Relaxed structures: Cu(111) on Sr-ended SrZrO3(101) (orthorhombic perovskite structure)

The metal film is strained to fit the substrate, and the learned potential PET-MAD placed it. DFT then relaxed the substrate's upper half and the film's two nearest planes, with the rest of the film rigid.

The substrate's slab alone (24 O, 8 Sr and 8 Zr atoms), relaxed in r2SCAN+rVV10:
40
Lattice="0 -8.1875 0 8.2028 0 0 0 0 26.2648" pbc="T T F"
O 4.224 -6.146 5.5
O 2.16 -3.95 5.731
O 8.1 -2.052 5.691
O 2.164 -0.163 5.724
Zr 4.196 -8.124 5.964
Zr 4.192 -4.167 5.963
Zr 0.12 -4.082 5.985
Zr 0.126 -0.016 5.985
O 4.343 -2.051 6.148
O 0.217 -6.143 6.199
O 6.255 -8.082 6.282
O 6.255 -4.208 6.287
Sr 2.253 -2.051 7.576
Sr 6.393 -2.047 7.815
O 3.889 -7.863 7.914
O 3.889 -4.418 7.914
O 0.383 -3.769 7.916
O 0.383 -0.325 7.916
Sr 6.082 -6.141 8.014
Sr 2.035 -6.141 8.07
O 7.948 -6.14 9.675
O 3.722 -2.046 9.722
O 6.225 -3.711 9.774
O 6.225 -0.382 9.774
Zr 4.165 -8.186 10.015
Zr 0.083 -4.069 10.031
Zr 4.166 -4.094 10.015
Zr 0.083 -0.024 10.031
O 2.116 -7.762 10.214
O 4.606 -6.14 10.169
O 2.116 -4.516 10.215
O 0.362 -2.046 10.442
Sr 2.435 -2.047 11.838
Sr 6.214 -2.046 11.777
Sr 6.317 -6.14 11.894
O 8.085 -7.814 12.033
Sr 1.788 -6.14 11.982
O 8.084 -4.464 12.033
O 4.311 -3.724 12.006
O 4.31 -0.369 12.006

The strained film alone (48 Cu atoms), relaxed in r2SCAN+rVV10:
48
Lattice="0 -8.1875 0 8.2028 0 0 0 0 26.2648" pbc="T T F"
Cu 1.164 -7.02 14.286
Cu 5.266 -7.02 14.286
Cu 3.215 -5.656 14.286
Cu 7.316 -5.656 14.286
Cu 1.164 -4.291 14.286
Cu 5.266 -4.291 14.286
Cu 3.215 -2.927 14.286
Cu 7.316 -2.927 14.286
Cu 1.164 -1.562 14.286
Cu 5.266 -1.562 14.286
Cu 3.215 -0.198 14.286
Cu 7.316 -0.198 14.286
Cu 2.777 -7.02 16.299
Cu 6.878 -7.02 16.299
Cu 0.726 -5.656 16.299
Cu 4.827 -5.656 16.299
Cu 2.777 -4.291 16.299
Cu 6.878 -4.291 16.299
Cu 0.726 -2.927 16.299
Cu 4.827 -2.927 16.299
Cu 2.777 -1.562 16.299
Cu 6.878 -1.562 16.299
Cu 0.726 -0.198 16.299
Cu 4.827 -0.198 16.299
Cu 0.275 -7.02 18.321
Cu 4.377 -7.02 18.321
Cu 2.326 -5.655 18.321
Cu 6.428 -5.655 18.321
Cu 0.275 -4.291 18.321
Cu 4.377 -4.291 18.321
Cu 2.326 -2.926 18.321
Cu 6.428 -2.926 18.321
Cu 0.275 -1.562 18.321
Cu 4.377 -1.562 18.321
Cu 2.326 -0.197 18.321
Cu 6.428 -0.197 18.321
Cu 1.643 -7.02 20.377
Cu 5.744 -7.02 20.377
Cu 3.693 -5.655 20.377
Cu 7.795 -5.655 20.377
Cu 1.643 -4.291 20.377
Cu 5.744 -4.291 20.377
Cu 3.693 -2.926 20.377
Cu 7.795 -2.926 20.377
Cu 1.643 -1.562 20.377
Cu 5.744 -1.562 20.377
Cu 3.693 -0.197 20.377
Cu 7.795 -0.197 20.377
